Relaxed surfaces of TaPt9Sn2 (P-3m1)

Miller indices refer to the conventional cell with roughly a = 5.6 Å, c = 6.9 Å. A slab's termination, or an adsorbate's site, needn't be the most stable one. Unless it was free, the lattice is the bulk crystal's, which may come from another functional.

A (0001) slab (18 Pt, 4 Sn and 2 Ta atoms), relaxed in r2SCAN:
24
Lattice="5.6755 0 0 -2.8378 4.9152 0 0 0 26.4791" pbc="T T F"
Sn 2.838 1.638 7.267
Pt 0 1.601 7.565
Pt -1.452 4.115 7.565
Pt 1.452 4.115 7.565
Ta 0 0 9.702
Pt 2.838 0.008 9.804
Pt 1.426 2.454 9.804
Pt 4.25 2.454 9.804
Pt 1.39 0.803 12.043
Pt 4.285 0.803 12.043
Pt 2.838 3.31 12.043
Sn 0 3.277 12.092
Pt 0 1.605 14.436
Sn 2.838 1.638 14.387
Pt -1.447 4.112 14.436
Pt 1.447 4.112 14.436
Pt -1.412 2.461 16.676
Pt 1.412 2.461 16.676
Pt 0 4.907 16.676
Ta 0 0 16.777
Pt 1.386 0.8 18.914
Pt 4.289 0.8 18.914
Pt 2.838 3.315 18.914
Sn 0 3.277 19.212

A (0001) slab with H added as an adsorbate (1 H, 18 Pt, 4 Sn and 2 Ta atoms), relaxed in r2SCAN with the first 16 atoms held:
25
Lattice="5.6755 0 0 -2.8378 4.9152 0 0 0 26.4791" pbc="T T F"
Sn 2.838 1.638 6.017
Pt 0 1.601 6.315
Pt -1.452 4.115 6.315
Pt 1.452 4.115 6.315
Ta 0 0 8.452
Pt 2.838 0.008 8.554
Pt 1.426 2.454 8.554
Pt 4.25 2.454 8.554
Pt 1.39 0.803 10.793
Pt 4.285 0.803 10.793
Sn 0 3.277 10.842
Pt 2.838 3.31 10.793
Sn 2.838 1.638 13.137
Pt 0 1.605 13.186
Pt -1.447 4.112 13.186
Pt 1.447 4.112 13.186
Pt -1.412 2.461 15.433
Pt 1.412 2.461 15.433
Pt 0 4.906 15.433
Ta -2.838 4.914 15.454
Pt 1.394 0.803 17.686
Pt 4.282 0.803 17.686
Pt 2.838 3.304 17.687
Sn 0 3.273 17.906
H 2.838 4.909 18.662

A (0001) slab with H added as an adsorbate (1 H, 18 Pt, 4 Sn and 2 Ta atoms), relaxed in r2SCAN with the first 16 atoms held:
25
Lattice="5.6755 0 0 -2.8378 4.9152 0 0 0 26.4791" pbc="T T F"
Sn 2.838 1.638 6.017
Pt 0 1.601 6.315
Pt -1.452 4.115 6.315
Pt 1.452 4.115 6.315
Ta 0 0 8.452
Pt 2.838 0.008 8.554
Pt 1.426 2.454 8.554
Pt 4.25 2.454 8.554
Pt 1.39 0.803 10.793
Pt 4.285 0.803 10.793
Sn 0 3.277 10.842
Pt 2.838 3.31 10.793
Sn 2.838 1.638 13.137
Pt 0 1.605 13.186
Pt -1.447 4.112 13.186
Pt 1.447 4.112 13.186
Pt -1.387 2.442 15.444
Pt 1.422 2.447 15.41
Pt 0.047 4.898 15.445
Ta -2.822 4.908 15.494
Pt 1.355 0.825 17.642
Pt 2.772 3.331 17.642
Pt 4.196 0.87 17.762
Sn -0.068 3.314 17.95
H 4.423 0.73 19.314

A (0001) slab with H added as an adsorbate (1 H, 18 Pt, 4 Sn and 2 Ta atoms), relaxed in r2SCAN with the first 16 atoms held:
25
Lattice="5.6755 0 0 -2.8378 4.9152 0 0 0 26.4791" pbc="T T F"
Sn 2.838 1.638 6.017
Pt 0 1.601 6.315
Pt -1.452 4.115 6.315
Pt 1.452 4.115 6.315
Ta 0 0 8.452
Pt 2.838 0.008 8.554
Pt 1.426 2.454 8.554
Pt 4.25 2.454 8.554
Pt 1.39 0.803 10.793
Pt 4.285 0.803 10.793
Sn 0 3.277 10.842
Pt 2.838 3.31 10.793
Sn 2.838 1.638 13.137
Pt 0 1.605 13.186
Pt -1.447 4.112 13.186
Pt 1.447 4.112 13.186
Pt -1.412 2.461 15.432
Pt 1.412 2.461 15.432
Pt 0 4.907 15.433
Ta 0 0 15.461
Pt 1.356 0.784 17.72
Pt 4.319 0.784 17.72
Pt 2.838 3.348 17.719
Sn 0 3.278 17.978
H 2.838 1.638 18.374

A (0001) slab with S added as an adsorbate (18 Pt, 1 S, 4 Sn and 2 Ta atoms), relaxed in r2SCAN with the first 16 atoms held:
25
Lattice="5.6755 0 0 -2.8378 4.9152 0 0 0 26.4791" pbc="T T F"
Sn 2.838 1.638 6.017
Pt 0 1.601 6.315
Pt -1.452 4.115 6.315
Pt 1.452 4.115 6.315
Ta 0 0 8.452
Pt 2.838 0.008 8.554
Pt 1.426 2.454 8.554
Pt 4.25 2.454 8.554
Pt 1.39 0.803 10.793
Pt 4.285 0.803 10.793
Sn 0 3.277 10.842
Pt 2.838 3.31 10.793
Sn 2.838 1.638 13.137
Pt 0 1.605 13.186
Pt -1.447 4.112 13.186
Pt 1.447 4.112 13.186
Pt -1.421 2.49 15.42
Pt -0.03 4.9 15.421
Ta 5.645 0.018 15.477
Pt 1.4 2.468 15.473
Pt 4.245 0.825 17.591
Pt 1.379 0.83 17.679
Pt 2.807 3.305 17.678
Sn 0.13 3.202 18.078
S -1.649 4.225 19.516

A (0001) slab with S added as an adsorbate (18 Pt, 1 S, 4 Sn and 2 Ta atoms), relaxed in r2SCAN with the first 16 atoms held:
25
Lattice="5.6755 0 0 -2.8378 4.9152 0 0 0 26.4791" pbc="T T F"
Sn 2.838 1.638 6.017
Pt 0 1.601 6.315
Pt -1.452 4.115 6.315
Pt 1.452 4.115 6.315
Ta 0 0 8.452
Pt 2.838 0.008 8.554
Pt 1.426 2.454 8.554
Pt 4.25 2.454 8.554
Pt 1.39 0.803 10.793
Pt 4.285 0.803 10.793
Sn 0 3.277 10.842
Pt 2.838 3.31 10.793
Sn 2.838 1.638 13.137
Pt 0 1.605 13.186
Pt -1.447 4.112 13.186
Pt 1.447 4.112 13.186
Pt 2.838 0.005 15.436
Pt 1.423 2.455 15.436
Pt 4.252 2.455 15.436
Ta 0 0 15.466
Pt 1.405 0.811 17.696
Pt 4.27 0.811 17.696
Pt 2.838 3.293 17.696
Sn 0 3.277 17.867
S 0 0 19.45

A (0001) slab (18 Pt, 4 Sn and 2 Ta atoms), relaxed in HSE06+D4 with the first 16 atoms held:
24
Lattice="5.6755 0 0 -2.8378 4.9152 0 0 0 26.4791" pbc="T T F"
Sn 2.838 1.638 6.017
Pt 0 1.601 6.315
Pt -1.452 4.115 6.315
Pt 1.452 4.115 6.315
Ta 0 0 8.452
Pt 2.838 0.008 8.554
Pt 1.426 2.454 8.554
Pt 4.25 2.454 8.554
Pt 1.39 0.803 10.793
Pt 4.285 0.803 10.793
Sn 0 3.277 10.842
Pt 2.838 3.31 10.793
Sn 2.838 1.638 13.137
Pt 0 1.605 13.186
Pt -1.447 4.112 13.186
Pt 1.447 4.112 13.186
Pt -1.414 2.46 15.384
Pt 1.414 2.46 15.384
Pt 0 4.91 15.384
Ta 0 0 15.474
Pt 1.383 0.799 17.599
Pt 4.292 0.799 17.599
Pt 2.838 3.318 17.599
Sn 0 3.277 17.833

A (0001) slab with H added as an adsorbate (1 H, 18 Pt, 4 Sn and 2 Ta atoms), relaxed in HSE06+D4 with the first 16 atoms held:
25
Lattice="5.6755 0 0 -2.8378 4.9152 0 0 0 26.4791" pbc="T T F"
Sn 2.838 1.638 6.017
Pt 0 1.601 6.315
Pt -1.452 4.115 6.315
Pt 1.452 4.115 6.315
Ta 0 0 8.452
Pt 2.838 0.008 8.554
Pt 1.426 2.454 8.554
Pt 4.25 2.454 8.554
Pt 1.39 0.803 10.793
Pt 4.285 0.803 10.793
Sn 0 3.277 10.842
Pt 2.838 3.31 10.793
Sn 2.838 1.638 13.137
Pt 0 1.605 13.186
Pt -1.447 4.112 13.186
Pt 1.447 4.112 13.186
Ta 0 0 15.406
Pt -1.416 2.459 15.39
Pt 1.416 2.459 15.39
Pt 0 4.912 15.39
Pt 1.387 0.801 17.623
Pt 4.288 0.801 17.623
Pt 2.838 3.313 17.623
Sn 0 3.276 17.769
H 2.838 4.913 18.59

A (0001) slab with S added as an adsorbate (18 Pt, 1 S, 4 Sn and 2 Ta atoms), relaxed in HSE06+D4 with the first 16 atoms held:
25
Lattice="5.6755 0 0 -2.8378 4.9152 0 0 0 26.4791" pbc="T T F"
Sn 2.838 1.638 6.017
Pt 0 1.601 6.315
Pt -1.452 4.115 6.315
Pt 1.452 4.115 6.315
Ta 0 0 8.452
Pt 2.838 0.008 8.554
Pt 1.426 2.454 8.554
Pt 4.25 2.454 8.554
Pt 1.39 0.803 10.793
Pt 4.285 0.803 10.793
Sn 0 3.277 10.842
Pt 2.838 3.31 10.793
Sn 2.838 1.638 13.137
Pt 0 1.605 13.186
Pt -1.447 4.112 13.186
Pt 1.447 4.112 13.186
Ta 5.635 0.021 15.429
Pt -1.414 2.488 15.386
Pt 1.411 2.462 15.415
Pt -0.023 4.896 15.386
Pt 4.246 0.825 17.537
Pt 1.36 0.852 17.604
Pt 2.779 3.309 17.607
Sn 0.091 3.223 17.912
S -1.634 4.221 19.388
